Relaxed structures from a DFT study of anatase TiO2 with 1 Mg for Ti and 2 F for O in 16 formula units; lowest arrangement found, stress-free

They can include metastable forms, forms that only their symmetry keeps from distorting, and reference structures, such as a clean host or a free molecule. Many lattices were held, and may come from another functional. Learned potentials proposed many of the starting structures, and made any amorphous part.

A crystal, started in the anatase structure (MgTi15O30F2), loosely relaxed in PBEsol with the lattice free:
{"group": "Pm", "cell": {"a": 7.535, "b": 7.607, "c": 9.544, "beta": 90.02}, "sites": [["F", "1b", 0.5001, 0.5, 0.0319], ["F", "1b", 0.7514, 0.5, 0.2876], ["Mg", "1b", 0.4998, 0.5, 0.2508], ["O", "1a", 0, 0, 0.4583], ["O", "1a", 0.2488, 0, 0.2916], ["O", "1a", 0.2508, 0, 0.7071], ["O", "1a", 0.4968, 0, 0.0258], ["O", "1a", 0.4996, 0, 0.455], ["O", "1a", 0.7461, 0, 0.7097], ["O", "1a", 0.7507, 0, 0.293], ["O", "1a", 0.9997, 0, 0.0425], ["O", "1b", 0.2438, 0.5, 0.7075], ["O", "1b", 0.2472, 0.5, 0.2946], ["O", "1b", 0.5041, 0.5, 0.4681], ["O", "1b", 0.7524, 0.5, 0.7097], ["O", "1b", 0.9942, 0.5, 0.4547], ["O", "1b", 0.9996, 0.5, 0.0416], ["O", "2c", 0.2478, 0.2498, 0.5418], ["O", "2c", 0.2493, 0.2547, 0.9575], ["O", "2c", 0.4985, 0.2528, 0.7883], ["O", "2c", 0.5018, 0.2412, 0.1962], ["O", "2c", 0.748, 0.253, 0.9576], ["O", "2c", 0.752, 0.248, 0.5437], ["O", "2c", 0.9978, 0.2505, 0.2077], ["O", "2c", 0.9987, 0.2462, 0.793], ["Ti", "1a", 0.0004, 0, 0.2476], ["Ti", "1a", 0.2486, 0, 0.5012], ["Ti", "1a", 0.4996, 0, 0.2508], ["Ti", "1a", 0.7518, 0, 0.4997], ["Ti", "1b", 0.0177, 0.5, 0.2526], ["Ti", "1b", 0.2552, 0.5, 0.501], ["Ti", "1b", 0.7452, 0.5, 0.5138], ["Ti", "2c", 0.2486, 0.2507, 0.7481], ["Ti", "2c", 0.4974, 0.2373, 0.0004], ["Ti", "2c", 0.7483, 0.246, 0.7508], ["Ti", "2c", 0.9987, 0.2522, 0.0017]]}

A crystal, started in the anatase structure (MgTi15O30F2), loosely relaxed in PBEsol with the lattice free:
{"group": "Pm", "cell": {"a": 7.547, "b": 7.582, "c": 9.594, "beta": 90.02}, "sites": [["F", "1a", 0.7483, 0, 0.9616], ["F", "1b", 0.0004, 0.5, 0.2381], ["Mg", "1a", 0.9995, 0, 0.0009], ["O", "1a", 0.2515, 0, 0.954], ["O", "1a", 0.2532, 0, 0.5421], ["O", "1a", 0.4981, 0, 0.2073], ["O", "1a", 0.505, 0, 0.7955], ["O", "1a", 0.748, 0, 0.5404], ["O", "1a", 0.9947, 0, 0.7832], ["O", "1a", 0.9996, 0, 0.2183], ["O", "1b", 0.2502, 0.5, 0.5423], ["O", "1b", 0.252, 0.5, 0.9545], ["O", "1b", 0.499, 0.5, 0.7893], ["O", "1b", 0.4994, 0.5, 0.2052], ["O", "1b", 0.7468, 0.5, 0.953], ["O", "1b", 0.7504, 0.5, 0.5398], ["O", "1b", 0.9995, 0.5, 0.7915], ["O", "2c", 0.0002, 0.2481, 0.4611], ["O", "2c", 0.2503, 0.2511, 0.2933], ["O", "2c", 0.2512, 0.2499, 0.7069], ["O", "2c", 0.5, 0.2509, 0.4564], ["O", "2c", 0.5013, 0.2495, 0.0421], ["O", "2c", 0.7468, 0.2518, 0.7049], ["O", "2c", 0.7496, 0.2513, 0.293], ["O", "2c", 0.9978, 0.2692, 0.0571], ["Ti", "1a", 0.2435, 0, 0.7488], ["Ti", "1a", 0.4811, 0, 0.9963], ["Ti", "1a", 0.7544, 0, 0.7361], ["Ti", "1b", 0.253, 0.5, 0.7467], ["Ti", "1b", 0.499, 0.5, 0.001], ["Ti", "1b", 0.7446, 0.5, 0.748], ["Ti", "1b", 0.9997, 0.5, 0.9887], ["Ti", "2c", 0.001, 0.2362, 0.2519], ["Ti", "2c", 0.2506, 0.2495, 0.5005], ["Ti", "2c", 0.4997, 0.2484, 0.2481], ["Ti", "2c", 0.7498, 0.254, 0.4978]]}

A crystal, started in the anatase structure (MgTi15O30F2), loosely relaxed in PBEsol with the lattice free:
{"group": "P-4m2", "cell": {"a": 7.586, "c": 9.508}, "sites": [["F", "2f", 0.5, 0.5, 0.2808], ["Mg", "1c", 0.5, 0.5, 0.5], ["O", "2e", 0, 0, 0.2907], ["O", "2g", 0, 0.5, 0.2766], ["O", "2g", 0, 0.5, 0.7062], ["O", "4j", 0, 0.2489, 0.9575], ["O", "4j", 0, 0.2491, 0.5423], ["O", "4k", 0.2417, 0.5, 0.4473], ["O", "4k", 0.2495, 0.5, 0.0386], ["O", "8l", 0.2508, 0.2534, 0.7916], ["Ti", "1d", 0, 0, 0.5], ["Ti", "2g", 0, 0.5, 0.5022], ["Ti", "4h", 0.2513, 0.2513, 0], ["Ti", "4j", 0, 0.2492, 0.7508], ["Ti", "4k", 0.2372, 0.5, 0.2501]]}

A crystal, started in the anatase structure (MgTi15O30F2), relaxed in PBEsol with the lattice free:
{"group": "C2", "cell": {"a": 10.687, "b": 10.686, "c": 9.576, "beta": 90.03}, "sites": [["F", "4c", 0.1238, 0.1284, 0.9604], ["Mg", "2a", 0, 0.0003, 0], ["O", "4c", 0.0003, 0.5004, 0.7937], ["O", "4c", 0.0006, 0.7488, 0.2926], ["O", "4c", 0.0008, 0.2523, 0.7058], ["O", "4c", 0.0027, 0.002, 0.7824], ["O", "4c", 0.1242, 0.3742, 0.0428], ["O", "4c", 0.1249, 0.1243, 0.5403], ["O", "4c", 0.125, 0.6246, 0.5433], ["O", "4c", 0.1252, 0.3744, 0.4593], ["O", "4c", 0.1255, 0.874, 0.4581], ["O", "4c", 0.1264, 0.6248, 0.9585], ["O", "4c", 0.1279, 0.8756, 0.0461], ["O", "4c", 0.2471, 0.5002, 0.2944], ["O", "4c", 0.2481, 0.2468, 0.7948], ["O", "4c", 0.2492, 0.4989, 0.7076], ["O", "4c", 0.2496, 0.7507, 0.7925], ["Ti", "2a", 0, 0.5011, 0], ["Ti", "2b", 0, 0.2546, 0.5], ["Ti", "2b", 0, 0.7491, 0.5], ["Ti", "4c", 0.1213, 0.8771, 0.2508], ["Ti", "4c", 0.1231, 0.1211, 0.7367], ["Ti", "4c", 0.1249, 0.3745, 0.2473], ["Ti", "4c", 0.1261, 0.6258, 0.7516], ["Ti", "4c", 0.2411, 0.7596, 0.0044], ["Ti", "4c", 0.2474, 0.4977, 0.5028]]}

A crystal, started in the anatase structure (MgTi15O30F2), relaxed in r2SCAN+rVV10 with the lattice free:
{"group": "C2", "cell": {"a": 10.697, "b": 10.696, "c": 9.544, "beta": 90.06}, "sites": [["F", "4c", 0.1233, 0.1283, 0.962], ["Mg", "2a", 0, 0.0005, 0], ["O", "4c", 0.0003, 0.5003, 0.7931], ["O", "4c", 0.0005, 0.7489, 0.2919], ["O", "4c", 0.0007, 0.2519, 0.7065], ["O", "4c", 0.0028, 0.0021, 0.7832], ["O", "4c", 0.1239, 0.3738, 0.0422], ["O", "4c", 0.125, 0.6245, 0.5428], ["O", "4c", 0.125, 0.3744, 0.4597], ["O", "4c", 0.1251, 0.1245, 0.5404], ["O", "4c", 0.1253, 0.8742, 0.4585], ["O", "4c", 0.1267, 0.6244, 0.9592], ["O", "4c", 0.1278, 0.876, 0.0448], ["O", "4c", 0.2474, 0.4999, 0.2936], ["O", "4c", 0.2481, 0.2468, 0.7947], ["O", "4c", 0.2494, 0.4989, 0.7081], ["O", "4c", 0.2495, 0.7507, 0.7918], ["Ti", "2a", 0, 0.5011, 0], ["Ti", "2b", 0, 0.2543, 0.5], ["Ti", "2b", 0, 0.7491, 0.5], ["Ti", "4c", 0.1203, 0.878, 0.2501], ["Ti", "4c", 0.1237, 0.1215, 0.7377], ["Ti", "4c", 0.1248, 0.3742, 0.2472], ["Ti", "4c", 0.1262, 0.6256, 0.7514], ["Ti", "4c", 0.241, 0.7597, 0.0042], ["Ti", "4c", 0.2476, 0.4974, 0.5026]]}

A crystal, started in the anatase structure (MgTi15O30F2), relaxed in LDA with the lattice free:
{"group": "C2", "cell": {"a": 10.604, "b": 10.601, "c": 9.481, "beta": 90.06}, "sites": [["F", "4c", 0.1234, 0.1288, 0.9605], ["Mg", "2a", 0, 0.0008, 0], ["O", "4c", 0.0001, 0.5005, 0.7931], ["O", "4c", 0.0005, 0.7489, 0.2921], ["O", "4c", 0.0013, 0.2524, 0.7064], ["O", "4c", 0.0026, 0.0022, 0.7831], ["O", "4c", 0.1237, 0.3737, 0.0423], ["O", "4c", 0.1248, 0.1242, 0.5399], ["O", "4c", 0.1251, 0.6246, 0.5429], ["O", "4c", 0.1253, 0.3742, 0.4593], ["O", "4c", 0.1253, 0.8742, 0.4583], ["O", "4c", 0.1268, 0.6243, 0.959], ["O", "4c", 0.1279, 0.8762, 0.0449], ["O", "4c", 0.2472, 0.5003, 0.2938], ["O", "4c", 0.2486, 0.2468, 0.7946], ["O", "4c", 0.249, 0.4986, 0.7081], ["O", "4c", 0.2498, 0.7505, 0.792], ["Ti", "2a", 0, 0.5008, 0], ["Ti", "2b", 0, 0.2539, 0.5], ["Ti", "2b", 0, 0.7494, 0.5], ["Ti", "4c", 0.1216, 0.8769, 0.25], ["Ti", "4c", 0.1233, 0.1213, 0.7378], ["Ti", "4c", 0.1247, 0.3745, 0.2478], ["Ti", "4c", 0.1259, 0.6255, 0.7513], ["Ti", "4c", 0.2413, 0.7594, 0.0034], ["Ti", "4c", 0.2479, 0.4978, 0.5027]]}
